Relaxed crystal structures

CaY3In4 (R-3m), relaxed in r2SCAN+rVV10:
{"group": "R-3m", "cell": {"a": 5.305, "c": 26.034}, "sites": [["Ca", "3a", 0, 0, 0], ["Y", "3b", 0, 0, 0.5], ["Y", "6c", 0, 0, 0.2516], ["In", "6c", 0, 0, 0.1258], ["In", "6c", 0, 0, 0.3758]]}

KAu3In4 (P4/mmm), relaxed in r2SCAN+rVV10:
{"group": "P4/mmm", "cell": {"a": 4.67, "c": 9.011}, "sites": [["K", "1a", 0, 0, 0], ["Au", "1b", 0, 0, 0.5], ["Au", "2h", 0.5, 0.5, 0.1516], ["In", "4i", 0, 0.5, 0.3199]]}

Ca3In4Sn (Cmcm), relaxed in r2SCAN+rVV10:
{"group": "Cmcm", "cell": {"a": 4.935, "b": 11.357, "c": 15.856}, "sites": [["Ca", "4c", 0, 0.1437, 0.25], ["Ca", "8f", 0, 0.4108, 0.1108], ["In", "8f", 0, 0.1153, 0.0368], ["In", "8f", 0, 0.2933, 0.603], ["Sn", "4c", 0, 0.8568, 0.25]]}

Ca3In4Sn (I4/mcm), relaxed in r2SCAN+rVV10:
{"group": "I4/mcm", "cell": {"a": 8.476, "c": 12.295}, "sites": [["Ca", "4a", 0, 0, 0.25], ["Ca", "8h", 0.1586, 0.6586, 0], ["In", "16l", 0.1442, 0.6442, 0.3207], ["Sn", "4c", 0, 0, 0]]}
